Relaxed point defects in ZrSiTe4 (Cmc21)

Each is one defect in a periodic cell, named by the atoms that it adds and removes. Nearby atoms may have rearranged, and its site needn't be the most stable one. Unless it was free, the lattice is the bulk crystal's, which may come from another functional.

Zr in place of one Te atom (Si8Te31Zr9, charge +1, atomic moments summing to 0.6 μB), loosely relaxed in r2SCAN+rVV10:
48
Lattice="5.9661 8.0476 0 3.9774 0 10.9837 9.9435 -8.0476 0" pbc="T T T"
Zr 3.909 2.422 0.005
Zr 7.949 2.413 0.031
Si 5.935 -3.769 2.049
Te 1.899 1.537 2.037
Te 13.903 1.543 2.029
Te 5.908 1.558 1.96
Si 9.929 -3.786 2.068
Te 9.917 1.51 2.076
Si 3.956 4.281 2.143
Si 7.978 4.278 2.072
Te 3.992 -2.056 2.432
Te 7.954 -2.084 2.444
Te 11.904 -2.057 2.426
Te 5.988 5.951 2.509
Te 13.993 -4.607 4.62
Te 9.935 -4.472 4.583
Te 11.938 3.431 4.568
Te 7.943 3.573 4.62
Te 6.079 -0.334 4.838
Te 13.866 -0.298 5.094
Te 7.968 7.75 5.175
Zr 12.042 -2.587 5.392
Zr 7.842 -2.492 5.448
Zr 15.892 -2.475 5.536
Zr 10.044 5.651 5.451
Zr 9.879 1.953 6.032
Te 9.967 -0.988 6.661
Te 13.891 -1.616 7.515
Te 8.007 6.342 7.538
Si 11.91 -4.378 7.615
Si 8.13 -4.309 7.613
Te 5.911 -1.992 7.605
Si 5.867 3.705 7.609
Si 10.278 3.94 7.802
Te 13.877 -6.065 7.889
Te 15.963 1.934 7.905
Te 7.752 1.959 7.961
Te 12.118 2.045 7.952
Te 11.853 -3.584 10.094
Te 15.848 -3.57 10.094
Te 13.925 4.441 10.12
Te 9.882 4.438 10.242
Te 9.908 0.277 10.513
Te 5.94 0.243 10.583
Te 13.882 0.21 10.615
Te 17.888 0.228 10.599
Zr 13.887 -5.62 10.956
Zr 15.89 2.378 10.982

Zr in place of one Te atom (Si8Te31Zr9, charge -1, atomic moments summing to 0.6 μB), loosely relaxed in r2SCAN+rVV10:
48
Lattice="5.9661 8.0476 0 3.9774 0 10.9837 9.9435 -8.0476 0" pbc="T T T"
Zr 11.854 2.298 0.115
Zr 8.016 2.364 0.109
Te 5.832 1.489 1.912
Te 1.939 1.559 1.977
Si 9.919 -3.802 2.097
Te 13.93 1.504 2.076
Si 3.979 4.303 2.068
Si 5.938 -3.867 2.221
Si 8.001 4.294 2.151
Te 11.899 -2.062 2.406
Te 9.765 1.514 2.424
Te 4.047 -2.06 2.484
Te 7.968 -2.117 2.476
Te 5.98 5.995 2.463
Te 14.053 -4.597 4.54
Te 9.945 -4.511 4.618
Te 11.894 3.519 4.737
Te 8.008 3.761 4.69
Te 6.289 -0.066 4.903
Te 7.996 7.819 5.118
Te 13.831 -0.268 5.156
Zr 8.817 0.974 5.178
Zr 12.072 -2.617 5.379
Zr 7.915 -2.472 5.521
Zr 15.866 -2.404 5.506
Zr 10.133 5.763 5.544
Te 10.068 -1.063 6.847
Te 13.854 -1.757 7.5
Si 5.927 3.738 7.539
Te 7.989 6.502 7.524
Si 11.924 -4.399 7.622
Si 8.072 -4.256 7.721
Te 6.038 -1.888 7.737
Si 10.241 3.981 7.672
Te 7.985 2.132 7.8
Te 13.928 -6.056 7.871
Te 15.93 1.949 8.003
Te 12.06 2.124 8.008
Te 15.882 -3.589 10.043
Te 11.855 -3.634 10.123
Te 9.949 4.431 10.207
Te 13.926 0.308 10.321
Te 13.969 4.447 10.259
Te 9.937 0.286 10.427
Te 5.974 0.237 10.532
Te 17.911 0.225 10.615
Zr 13.884 -5.618 10.945
Zr 7.925 2.433 10.907

Zr in place of one Te atom (Si8Te31Zr9, charge -3, atomic moments summing to 0.6 μB), relaxed in r2SCAN+rVV10:
48
Lattice="5.9661 8.0476 0 3.9774 0 10.9837 9.9435 -8.0476 0" pbc="T T T"
Zr 9.94 -5.614 0
Zr 7.947 2.297 0.065
Zr 11.842 2.297 0.138
Te 1.988 1.529 2
Te 5.915 1.881 2.046
Si 9.945 -3.773 2.135
Te 13.935 1.498 2.099
Si 4.042 4.244 2.08
Si 7.986 4.247 2.112
Si 5.94 -3.826 2.201
Te 4.072 -2.046 2.447
Te 9.779 1.56 2.401
Te 7.987 -2.096 2.474
Te 11.872 -2.047 2.489
Te 5.981 5.974 2.452
Te 9.914 -4.53 4.64
Te 13.948 -4.53 4.582
Te 11.915 3.529 4.708
Te 7.997 3.747 4.657
Te 6.21 -0.092 4.847
Zr 8.74 0.92 5.13
Te 7.977 7.793 5.114
Te 13.852 -0.265 5.199
Zr 11.968 -2.537 5.443
Zr 7.924 -2.447 5.515
Zr 15.84 -2.433 5.505
Zr 10.137 5.747 5.509
Te 10.01 -0.968 6.856
Te 13.849 -1.809 7.53
Si 5.96 3.723 7.55
Te 7.992 6.477 7.523
Si 11.924 -4.379 7.641
Si 10.246 3.969 7.639
Si 8.045 -4.244 7.712
Te 6.025 -1.904 7.726
Te 7.996 2.088 7.777
Te 13.935 -6.037 7.892
Te 15.933 1.98 8.027
Te 12.057 2.105 7.977
Te 15.945 -3.651 10.078
Te 11.866 -3.648 10.148
Te 9.97 0.206 10.211
Te 9.944 4.424 10.161
Te 13.964 4.42 10.249
Te 13.938 0.297 10.297
Te 5.972 0.217 10.556
Te 17.915 0.236 10.637
Zr 8.056 2.32 10.937

Zr in place of one Te atom (Si8Te31Zr9, charge -5, atomic moments summing to 0.6 μB), loosely relaxed in r2SCAN+rVV10:
48
Lattice="5.9661 8.0476 0 3.9774 0 10.9837 9.9435 -8.0476 0" pbc="T T T"
Zr 9.912 -5.593 0.031
Zr 4.101 2.312 0.071
Zr 8.017 2.28 0.103
Zr 11.961 2.332 0.078
Te 1.97 1.648 2.05
Te 13.935 1.607 2.114
Si 4.048 4.255 2.143
Si 5.894 -3.824 2.242
Si 10.006 -3.733 2.152
Te 6.054 1.776 2.196
Si 7.992 4.228 2.174
Te 10.09 1.75 2.263
Te 7.982 -2.006 2.472
Te 11.995 -2.038 2.463
Te 6.017 5.955 2.52
Te 4.001 -2.041 2.59
Zr 8.107 0.571 3.895
Te 13.969 -4.515 4.649
Te 9.931 -4.417 4.661
Te 8.008 3.53 4.714
Te 11.961 3.563 4.752
Te 7.993 7.668 4.937
Te 13.98 -0.255 5.195
Te 5.838 -0.213 5.152
Zr 12.031 -2.49 5.462
Zr 7.844 -2.403 5.577
Zr 15.978 -2.433 5.584
Zr 9.938 5.639 5.677
Te 10.015 -0.45 5.883
Te 13.869 -1.758 7.534
Si 11.932 -4.344 7.643
Si 8.071 -4.207 7.728
Si 6.053 3.757 7.672
Si 10.011 3.767 7.737
Te 6.016 -1.95 7.85
Te 7.937 6.05 7.781
Te 13.927 -6.005 7.962
Te 7.973 2.025 8.042
Te 15.973 1.994 7.987
Te 12.078 2.114 8.038
Te 11.874 -3.559 10.132
Te 10.005 0.263 10.116
Te 15.944 -3.672 10.204
Te 14.004 0.304 10.298
Te 10.006 4.381 10.259
Te 13.973 4.433 10.274
Te 17.972 0.306 10.42
Te 5.972 0.247 10.651

Si in place of one Zr atom (Si9Te32Zr7, charge -1, atomic moments summing to 0.6 μB), loosely relaxed in r2SCAN+rVV10:
48
Lattice="5.9661 8.0476 0 3.9774 0 10.9837 9.9435 -8.0476 0" pbc="T T T"
Zr 4.037 2.529 0.017
Zr 11.851 2.469 0.044
Te 5.99 1.626 2.032
Te 9.831 1.609 2.048
Si 9.994 -4.251 2.09
Si 5.947 -3.742 2.118
Si 4.032 4.342 2.125
Si 7.956 4.37 2.08
Te 13.701 1.61 2.236
Te 2.138 1.685 2.228
Te 8.055 -2.26 2.403
Te 11.857 -2.239 2.408
Te 3.99 -2.009 2.444
Te 5.995 6.077 2.441
Te 13.976 -4.496 4.608
Te 11.9 3.53 4.599
Te 7.964 3.572 4.57
Te 9.952 -4.604 4.683
Te 6.017 -0.349 5.087
Te 9.929 -0.348 5.073
Te 13.879 -0.317 5.092
Te 8.003 7.786 5.147
Zr 7.968 -2.537 5.479
Zr 11.915 -2.525 5.464
Zr 15.938 -2.442 5.483
Zr 9.943 5.579 5.501
Te 13.922 -1.654 7.523
Te 5.984 -1.632 7.53
Te 9.977 -1.648 7.514
Si 11.862 -4.335 7.591
Si 9.957 3.732 7.602
Si 13.916 3.699 7.608
Si 6.035 3.761 7.579
Te 7.928 6.406 7.57
Te 13.923 -6.001 7.873
Te 7.98 2.03 7.913
Te 11.923 2.014 7.917
Te 15.873 1.986 7.961
Te 15.941 -3.459 10.034
Te 11.842 -3.511 10.058
Te 9.952 4.55 10.088
Te 13.879 4.517 10.094
Si 13.905 -5.261 10.5
Te 9.901 0.303 10.609
Te 13.919 0.275 10.627
Te 18.058 0.626 10.693
Te 5.822 0.662 10.693
Zr 11.919 2.484 10.967

Si in place of one Te atom (Si9Te31Zr8, charge +2), relaxed in r2SCAN+rVV10:
48
Lattice="5.9661 8.0476 0 3.9774 0 10.9837 9.9435 -8.0476 0" pbc="T T T"
Zr 11.915 2.312 0.169
Te 1.983 1.598 2.005
Te 5.892 1.595 2.007
Si 9.946 -3.796 2.118
Te 9.792 1.455 2.061
Te 13.988 1.485 2.064
Si 3.974 4.298 2.079
Si 7.958 4.252 2.096
Si 5.975 -3.799 2.175
Te 4.003 -2.095 2.426
Te 7.949 -2.091 2.424
Te 11.921 -2.067 2.421
Te 5.999 5.972 2.417
Te 9.966 -4.525 4.635
Te 13.928 -4.503 4.575
Te 7.975 3.507 4.598
Te 11.954 3.525 4.655
Te 5.965 -0.275 5.056
Te 13.96 -0.266 5.058
Te 9.959 -0.244 5.117
Te 7.963 7.77 5.09
Zr 15.94 -2.46 5.462
Zr 7.958 -2.423 5.472
Zr 11.963 -2.415 5.46
Zr 9.951 5.587 5.482
Si 11.953 -4.271 7.509
Te 5.991 -1.556 7.493
Te 9.977 -1.581 7.511
Te 13.964 -1.561 7.483
Si 13.903 3.79 7.525
Te 7.978 6.472 7.511
Si 5.977 3.762 7.582
Si 9.962 3.751 7.593
Te 13.866 -6.013 7.907
Te 7.953 2.036 7.916
Te 11.99 2.026 7.917
Si 9.94 -5.273 8.542
Te 11.792 -3.597 10.082
Te 15.824 -3.528 10.073
Te 13.976 4.435 10.101
Te 9.964 4.512 10.08
Te 13.912 0.254 10.545
Te 5.951 0.272 10.574
Te 9.915 0.272 10.577
Te 17.884 0.265 10.554
Zr 7.936 2.47 10.938
Zr 13.903 -5.62 10.953
Zr 11.919 2.413 10.96

Si in place of one Te atom (Si9Te31Zr8, charge +4), loosely relaxed in r2SCAN+rVV10:
48
Lattice="5.9661 8.0476 0 3.9774 0 10.9837 9.9435 -8.0476 0" pbc="T T T"
Zr 3.902 2.46 0.016
Zr 7.876 2.421 0.053
Zr 11.87 2.411 0.119
Si 9.981 -3.956 2.048
Te 1.9 1.522 1.989
Te 13.877 1.5 1.998
Si 13.844 -3.721 2.124
Te 5.864 1.64 2.11
Te 9.83 1.557 2.104
Si 5.996 -3.836 2.228
Si 7.928 4.246 2.16
Te 4.022 -2.133 2.502
Te 11.829 -2 2.506
Te 5.941 5.958 2.508
Te 8.069 -2.214 2.589
Si 10.56 -3.948 4.333
Te 13.495 -4.496 4.615
Te 7.897 3.473 4.635
Te 12.114 3.418 4.698
Te 14.103 -0.166 5.05
Te 6.042 -0.45 5.129
Te 8.073 7.673 5.109
Te 9.871 -0.173 5.265
Zr 15.993 -2.462 5.518
Zr 10.04 5.431 5.506
Zr 8.176 -2.61 5.603
Zr 12.073 -2.082 5.6
Te 9.887 -5.464 6.664
Te 8.107 6.409 7.542
Si 12.036 -4.113 7.568
Te 6.042 -1.679 7.565
Te 14.17 -1.357 7.561
Si 5.953 3.718 7.637
Te 10.007 -1.503 7.668
Si 9.901 3.662 7.697
Si 13.711 3.783 7.774
Te 13.856 -5.994 7.853
Te 7.897 1.993 7.973
Te 11.895 1.982 8.019
Te 11.76 -3.618 10.079
Te 15.797 -3.547 10.113
Te 9.87 4.494 10.149
Te 13.895 4.446 10.207
Te 5.893 0.234 10.543
Te 17.805 0.262 10.498
Te 13.867 0.27 10.648
Te 9.844 0.242 10.724
Zr 13.875 -5.652 10.895

Si in place of one Te atom (Si9Te31Zr8, charge -2), loosely relaxed in r2SCAN+rVV10:
48
Lattice="5.9661 8.0476 0 3.9774 0 10.9837 9.9435 -8.0476 0" pbc="T T T"
Zr 9.953 -5.607 0.001
Zr 11.899 2.516 0.097
Te 9.833 1.542 1.988
Te 13.94 1.549 2.039
Te 1.988 1.585 2.038
Te 5.895 1.586 2.017
Si 9.938 -3.772 2.13
Si 5.969 -3.702 2.142
Si 3.972 4.314 2.072
Si 7.964 4.298 2.073
Te 11.925 -2.057 2.44
Te 3.982 -2.037 2.445
Te 5.982 5.992 2.418
Te 7.98 -2.044 2.464
Te 9.963 -4.55 4.625
Te 13.93 -4.475 4.572
Te 7.979 3.555 4.576
Te 11.952 3.583 4.613
Te 9.974 -0.298 5.038
Te 5.954 -0.266 5.108
Te 13.961 -0.259 5.099
Te 7.952 7.76 5.123
Zr 15.907 -2.486 5.481
Zr 8.017 -2.428 5.511
Zr 11.908 -2.428 5.515
Zr 9.965 5.573 5.501
Si 12.001 -4.372 7.531
Te 6.016 -1.59 7.513
Te 13.939 -1.572 7.499
Si 13.867 3.676 7.515
Te 7.974 6.451 7.53
Si 5.98 3.688 7.59
Si 9.944 3.693 7.585
Te 9.946 -2.187 7.655
Te 13.992 -6.066 7.913
Te 7.964 2.002 7.878
Te 11.849 1.968 7.901
Si 9.945 -5.036 8.434
Te 11.996 -3.594 10.12
Te 15.889 -3.555 10.082
Te 13.819 4.449 10.107
Te 9.901 4.504 10.071
Te 13.952 0.391 10.449
Te 17.833 0.383 10.507
Te 5.964 0.284 10.588
Te 9.931 0.27 10.562
Zr 11.89 2.441 10.953
Zr 7.949 2.462 10.954

Si in place of one Te atom (Si9Te31Zr8, charge -4), loosely relaxed in r2SCAN+rVV10:
48
Lattice="5.9661 8.0476 0 3.9774 0 10.9837 9.9435 -8.0476 0" pbc="T T T"
Zr 7.88 2.454 0.022
Zr 11.908 2.323 0.187
Te 11.849 -6.436 2
Te 5.837 1.66 1.972
Si 13.882 -3.716 2.053
Te 9.759 1.459 2.111
Si 7.958 4.342 2.08
Si 9.877 -3.912 2.154
Si 6.004 -3.828 2.209
Te 13.941 1.803 2.225
Te 11.907 -2.078 2.427
Te 5.98 6.029 2.381
Te 7.951 -2.124 2.474
Te 4.005 -2.046 2.472
Te 13.959 -4.484 4.542
Te 8.025 3.575 4.567
Te 9.984 -4.455 4.709
Te 11.949 3.547 4.699
Te 6.008 -0.304 4.849
Te 13.98 -0.238 5.029
Te 9.959 -0.231 5.157
Te 7.994 7.781 5.159
Zr 15.967 -2.486 5.437
Zr 11.991 -2.423 5.479
Zr 10.053 5.655 5.525
Zr 7.892 -2.38 5.555
Si 11.989 -4.437 7.409
Te 14.02 -1.549 7.473
Si 5.999 3.684 7.541
Te 7.968 6.246 7.487
Te 10.041 -1.644 7.553
Si 10.101 3.787 7.61
Si 8.079 -4.192 7.68
Te 5.979 -1.909 7.705
Te 13.971 -6.075 7.862
Te 7.998 2.043 7.888
Te 12.065 2.078 7.966
Si 10.101 -5.278 8.505
Te 11.747 -3.6 10.009
Te 15.745 -3.595 10.047
Te 17.756 0.454 10.035
Te 9.887 4.479 10.115
Te 13.882 4.412 10.267
Te 5.914 0.323 10.371
Te 9.873 0.266 10.577
Te 13.867 0.264 10.597
Zr 7.87 2.468 10.931
Zr 13.796 -5.721 10.96

Si in place of one Te atom (Si9Te31Zr8, charge +1, atomic moments summing to 0.6 μB), relaxed in r2SCAN+rVV10:
48
Lattice="5.9661 8.0476 0 3.9774 0 10.9837 9.9435 -8.0476 0" pbc="T T T"
Zr 11.897 2.349 0.151
Te 1.976 1.608 2.009
Te 5.889 1.605 2.008
Si 9.938 -3.783 2.117
Te 9.795 1.479 2.066
Te 13.965 1.507 2.056
Si 3.975 4.313 2.071
Si 7.965 4.282 2.093
Si 5.967 -3.774 2.166
Te 4.004 -2.068 2.434
Te 7.951 -2.079 2.432
Te 11.92 -2.063 2.42
Te 5.997 5.984 2.414
Te 9.964 -4.519 4.633
Te 13.94 -4.498 4.56
Te 7.98 3.529 4.589
Te 11.954 3.54 4.645
Te 5.968 -0.276 5.077
Te 9.961 -0.261 5.128
Te 13.959 -0.269 5.078
Te 7.962 7.763 5.108
Zr 15.934 -2.475 5.469
Zr 7.962 -2.44 5.484
Zr 11.97 -2.443 5.465
Zr 9.959 5.58 5.492
Si 11.932 -4.344 7.487
Te 6.006 -1.566 7.503
Te 9.989 -1.603 7.519
Te 13.959 -1.58 7.49
Si 13.955 3.756 7.542
Te 7.977 6.458 7.521
Si 5.969 3.734 7.58
Si 9.98 3.733 7.594
Te 13.892 -6.029 7.897
Te 7.966 2.038 7.901
Te 11.995 2.024 7.917
Si 9.963 -5.317 8.486
Te 11.789 -3.61 10.064
Te 15.822 -3.534 10.069
Te 13.938 4.445 10.118
Te 9.942 4.51 10.079
Te 17.87 0.29 10.546
Te 5.946 0.283 10.578
Te 9.912 0.283 10.575
Te 13.906 0.272 10.555
Zr 7.933 2.477 10.94
Zr 13.896 -5.61 10.956
Zr 11.913 2.432 10.967

Te in place of one Zr atom (Si8Te33Zr7, charge +2), relaxed in r2SCAN+rVV10:
48
Lattice="5.9661 8.0476 0 3.9774 0 10.9837 9.9435 -8.0476 0" pbc="T T T"
Zr 11.81 2.415 0.045
Zr 4.044 2.536 0
Te 5.96 1.639 2.041
Si 5.958 -3.802 2.139
Te 9.797 1.587 2.061
Si 4.102 4.388 2.096
Si 7.982 4.368 2.065
Te 13.684 1.542 2.186
Te 2.132 1.787 2.191
Si 10.104 -4.017 2.33
Te 8.085 -2.261 2.387
Te 11.935 -2.128 2.42
Te 4.043 -2.029 2.429
Te 6.031 6.103 2.426
Te 13.967 -4.465 4.623
Te 11.94 3.471 4.606
Te 7.959 3.573 4.554
Te 9.969 -4.646 4.78
Te 6.022 -0.374 5.066
Te 9.931 -0.348 5.088
Te 13.894 -0.292 5.097
Te 8.023 7.769 5.092
Zr 7.981 -2.569 5.483
Zr 11.924 -2.494 5.468
Zr 15.945 -2.425 5.451
Zr 9.962 5.539 5.474
Si 11.79 -4.317 7.547
Te 5.993 -1.638 7.504
Te 9.938 -1.612 7.524
Te 13.929 -1.65 7.507
Si 6.08 3.787 7.533
Te 7.99 6.446 7.513
Te 13.915 -5.991 7.62
Si 9.949 3.695 7.598
Si 13.884 3.683 7.629
Te 7.964 2.006 7.911
Te 11.911 1.99 7.928
Te 15.846 1.964 7.968
Te 11.732 -3.512 10.036
Te 15.949 -3.443 10.011
Te 13.876 4.525 10.095
Te 9.923 4.563 10.061
Te 13.848 -5.429 10.439
Te 9.904 0.314 10.613
Te 13.861 0.256 10.632
Te 17.876 0.35 10.694
Te 5.979 0.439 10.795
Zr 11.904 2.482 10.967

Te in place of one Zr atom (Si8Te33Zr7, charge +4), loosely relaxed in r2SCAN+rVV10:
48
Lattice="5.9661 8.0476 0 3.9774 0 10.9837 9.9435 -8.0476 0" pbc="T T T"
Te 9.937 -4.84 0.37
Te 13.787 1.525 1.946
Te 2.038 1.516 1.977
Te 5.945 1.611 2.022
Te 9.869 1.586 2.008
Si 5.938 -3.759 2.086
Si 4.04 4.279 2.111
Si 7.958 4.324 2.101
Te 3.994 -2.033 2.415
Te 7.866 -1.905 2.442
Te 5.99 6.018 2.43
Si 9.961 -3.299 2.459
Te 12.063 -1.907 2.473
Te 9.964 -4.583 4.596
Te 13.926 -4.579 4.567
Te 7.98 3.473 4.563
Te 11.972 3.505 4.562
Te 7.97 7.686 5.049
Te 13.964 -0.352 5.12
Te 5.954 -0.315 5.143
Te 9.982 -0.327 5.105
Zr 7.943 -2.469 5.489
Zr 11.989 -2.508 5.501
Zr 15.945 -2.546 5.452
Zr 9.956 5.527 5.452
Te 5.97 -1.662 7.523
Te 13.979 -1.661 7.524
Te 9.973 -1.627 7.508
Te 7.983 6.405 7.481
Si 9.949 3.708 7.6
Si 13.887 3.727 7.595
Si 11.95 -4.393 7.672
Si 5.961 3.627 7.654
Te 7.986 1.974 7.915
Te 11.927 1.998 7.908
Te 15.873 1.994 7.884
Te 13.908 -6.107 7.972
Te 11.715 -3.416 10.091
Te 16.035 -3.396 10.062
Te 13.878 4.542 10.067
Te 9.916 4.55 10.064
Te 17.741 0.218 10.533
Te 6.108 0.197 10.582
Te 13.836 0.227 10.606
Te 9.932 0.251 10.621
Zr 15.83 2.449 10.893
Zr 7.977 2.479 10.913
Zr 11.906 2.494 10.918

Te in place of one Zr atom (Si8Te33Zr7, charge -2), relaxed in r2SCAN+rVV10:
48
Lattice="5.9661 8.0476 0 3.9774 0 10.9837 9.9435 -8.0476 0" pbc="T T T"
Zr 3.995 2.365 0.023
Te 9.823 -4.94 0.278
Te 5.989 1.564 2.03
Te 9.869 1.705 1.983
Si 5.959 -3.795 2.07
Te 13.716 1.528 2.098
Si 4.011 4.25 2.101
Si 7.959 4.306 2.075
Te 2.119 1.397 2.191
Si 9.961 -3.435 2.337
Te 4.018 -2.08 2.437
Te 12.035 -1.967 2.442
Te 5.982 5.985 2.422
Te 7.896 -1.968 2.454
Te 9.972 -4.531 4.605
Te 13.928 -4.481 4.591
Te 7.986 3.522 4.573
Te 12.005 3.559 4.584
Te 9.928 -0.351 4.905
Te 13.952 -0.278 5.115
Te 8.03 7.739 5.052
Te 5.974 -0.313 5.165
Zr 15.948 -2.488 5.469
Zr 8.025 -2.429 5.538
Zr 11.918 -2.416 5.518
Zr 9.974 5.536 5.49
Si 11.981 -4.356 7.535
Te 13.991 -1.609 7.529
Te 7.98 6.4 7.525
Te 6.013 -1.643 7.566
Si 5.932 3.652 7.565
Si 9.935 3.683 7.587
Si 13.965 3.735 7.602
Te 10.063 -1.765 7.69
Te 13.91 -6.057 7.823
Te 7.946 1.976 7.912
Te 11.94 2.011 7.881
Te 15.926 2.003 7.861
Te 11.522 -3.282 9.864
Te 16.01 -3.522 10.074
Te 9.857 4.485 10.07
Te 13.829 4.502 10.089
Te 9.982 0.292 10.545
Te 13.854 0.28 10.602
Te 17.777 0.29 10.61
Te 6.057 0.239 10.698
Zr 15.832 2.433 10.934
Zr 11.899 2.48 10.936

Te in place of one Zr atom (Si8Te33Zr7, charge -4), loosely relaxed in r2SCAN+rVV10:
48
Lattice="5.9661 8.0476 0 3.9774 0 10.9837 9.9435 -8.0476 0" pbc="T T T"
Zr 11.859 2.371 0.034
Te 10.031 -4.943 0.327
Te 2.139 1.631 1.995
Te 5.936 1.604 1.979
Te 9.815 1.687 2.014
Si 4.026 4.314 2.018
Si 5.942 -3.828 2.113
Si 7.944 4.319 2.074
Te 13.661 1.416 2.215
Si 9.949 -3.46 2.358
Te 5.996 6.033 2.406
Te 4.009 -2.078 2.471
Te 7.87 -2.001 2.459
Te 11.985 -1.974 2.467
Te 13.911 -4.428 4.523
Te 9.942 -4.561 4.627
Te 7.943 3.543 4.565
Te 11.949 3.59 4.638
Te 9.949 -0.378 4.836
Te 8.005 7.699 4.925
Te 13.874 -0.272 5.122
Te 5.969 -0.306 5.171
Zr 11.863 -2.433 5.546
Zr 15.931 -2.419 5.48
Zr 9.882 5.581 5.535
Zr 8.019 -2.419 5.554
Si 5.922 3.674 7.493
Si 11.965 -4.375 7.598
Te 13.923 -1.66 7.559
Te 5.953 -1.627 7.573
Si 9.934 3.702 7.595
Si 14.014 3.75 7.634
Te 9.95 -1.946 7.727
Te 7.835 6.292 7.656
Te 13.923 -6.066 7.768
Te 7.971 1.994 7.835
Te 11.938 2.012 7.903
Te 15.922 1.973 7.924
Te 16.24 -3.274 9.817
Te 11.772 -3.494 10.071
Te 13.923 4.435 10.144
Te 9.994 4.508 10.075
Te 9.961 0.32 10.453
Te 13.855 0.239 10.641
Te 6.086 0.27 10.591
Te 17.805 0.27 10.686
Zr 7.983 2.464 10.895
Zr 11.905 2.46 10.949

Te in place of one Zr atom (Si8Te33Zr7, charge -6), relaxed in r2SCAN+rVV10:
48
Lattice="5.9661 8.0476 0 3.9774 0 10.9837 9.9435 -8.0476 0" pbc="T T T"
Zr 7.987 2.355 0.023
Zr 11.769 2.289 0.06
Te 9.968 -4.916 0.338
Te 2.17 1.627 1.971
Si 4.109 4.247 2.035
Si 5.845 -3.875 2.146
Te 5.998 1.811 2.109
Si 7.993 4.217 2.129
Te 9.865 1.962 2.21
Si 9.933 -3.403 2.336
Te 13.637 1.38 2.252
Te 7.872 -1.953 2.448
Te 11.996 -1.971 2.423
Te 6.004 6.004 2.417
Te 4.005 -2.058 2.475
Te 13.896 -4.472 4.53
Te 9.91 -4.579 4.572
Te 7.923 3.591 4.654
Te 11.949 3.621 4.675
Te 9.952 -0.362 4.909
Te 7.989 7.741 4.975
Te 13.834 -0.29 5.131
Te 5.979 -0.292 5.164
Zr 11.867 -2.477 5.472
Zr 8.021 -2.441 5.531
Zr 15.903 -2.402 5.475
Zr 9.881 5.614 5.557
Si 11.951 -4.381 7.545
Te 13.883 -1.846 7.515
Si 5.925 3.712 7.484
Te 9.96 -1.965 7.627
Te 5.986 -1.607 7.576
Si 9.942 3.716 7.597
Si 13.989 3.711 7.633
Te 7.812 6.321 7.671
Te 13.924 -6.04 7.781
Te 7.975 2.02 7.869
Te 11.933 2.004 7.941
Te 15.916 1.956 7.929
Te 16.299 -3.328 9.839
Te 11.711 -3.54 10.059
Te 13.901 4.447 10.132
Te 10.045 4.486 10.085
Te 9.989 0.343 10.257
Te 13.845 0.264 10.315
Te 6.068 0.3 10.553
Te 17.8 0.257 10.719
Zr 8.089 2.411 10.914

Te in place of one Zr atom (Si8Te33Zr7, charge +1, atomic moments summing to 0.6 μB), loosely relaxed in r2SCAN+rVV10:
48
Lattice="5.9661 8.0476 0 3.9774 0 10.9837 9.9435 -8.0476 0" pbc="T T T"
Zr 11.812 2.401 0.036
Zr 4.048 2.528 0.009
Te 9.787 1.596 2.044
Te 5.995 1.654 2.032
Si 5.968 -3.796 2.119
Si 4.088 4.376 2.103
Si 7.982 4.364 2.068
Si 10.103 -3.994 2.222
Te 13.621 1.495 2.212
Te 2.2 1.734 2.235
Te 8.056 -2.232 2.395
Te 11.943 -2.119 2.428
Te 4.037 -2.035 2.429
Te 6.034 6.091 2.437
Te 13.963 -4.475 4.61
Te 11.932 3.487 4.594
Te 7.963 3.566 4.559
Te 9.961 -4.616 4.704
Te 6.016 -0.367 5.072
Te 9.928 -0.335 5.074
Te 13.891 -0.3 5.102
Te 8.011 7.769 5.109
Zr 7.971 -2.55 5.475
Zr 11.918 -2.495 5.468
Zr 15.946 -2.436 5.465
Zr 9.959 5.548 5.477
Si 11.822 -4.34 7.545
Te 13.93 -1.66 7.519
Te 5.988 -1.642 7.509
Te 9.942 -1.606 7.507
Si 6.048 3.761 7.543
Te 7.98 6.433 7.527
Si 9.946 3.701 7.589
Si 13.899 3.678 7.602
Te 13.913 -6.008 7.689
Te 7.967 2.005 7.914
Te 11.913 1.996 7.917
Te 15.856 1.953 7.941
Te 11.723 -3.506 10.033
Te 15.961 -3.433 10.021
Te 13.885 4.512 10.079
Te 9.923 4.561 10.062
Te 13.864 -5.357 10.577
Te 13.859 0.25 10.622
Te 9.901 0.313 10.614
Te 17.897 0.359 10.69
Te 5.962 0.456 10.789
Zr 11.91 2.488 10.954

Te in place of one Si atom (Si7Te33Zr8, charge +2), relaxed in r2SCAN+rVV10:
48
Lattice="5.9661 8.0476 0 3.9774 0 10.9837 9.9435 -8.0476 0" pbc="T T T"
Te 9.944 -3.652 2.048
Te 1.95 1.56 1.993
Te 5.932 1.613 2.037
Te 9.894 1.607 2.043
Te 13.853 1.558 1.982
Si 5.889 -3.745 2.118
Si 4.06 4.31 2.111
Si 7.96 4.312 2.107
Te 3.963 -2.028 2.451
Te 7.782 -1.903 2.532
Te 12.144 -1.894 2.537
Te 6.011 6.016 2.45
Te 13.933 -4.503 4.597
Te 7.981 3.543 4.6
Te 11.965 3.547 4.604
Te 9.966 -4.517 4.746
Te 5.952 -0.261 5.13
Te 13.976 -0.27 5.137
Te 7.968 7.748 5.141
Te 9.968 -0.288 5.156
Zr 11.988 -2.462 5.534
Zr 15.94 -2.492 5.496
Zr 7.953 -2.449 5.534
Zr 9.954 5.561 5.505
Te 5.984 -1.587 7.536
Te 13.978 -1.599 7.537
Te 7.986 6.429 7.544
Si 11.968 -4.348 7.59
Te 9.985 -1.595 7.561
Si 5.987 3.677 7.563
Si 9.954 3.712 7.606
Si 13.903 3.745 7.622
Te 13.929 -6.07 7.836
Te 15.901 2.033 7.835
Te 7.974 2.006 7.906
Te 11.942 2.025 7.918
Te 11.892 -3.572 10.083
Te 15.858 -3.57 10.062
Te 9.893 4.51 10.092
Te 13.876 4.522 10.109
Te 5.956 0.276 10.539
Te 17.858 0.286 10.511
Te 9.916 0.313 10.586
Te 13.895 0.299 10.598
Zr 13.902 -5.653 10.848
Zr 7.944 2.471 10.959
Zr 11.911 2.475 10.977
Zr 15.861 2.476 10.956
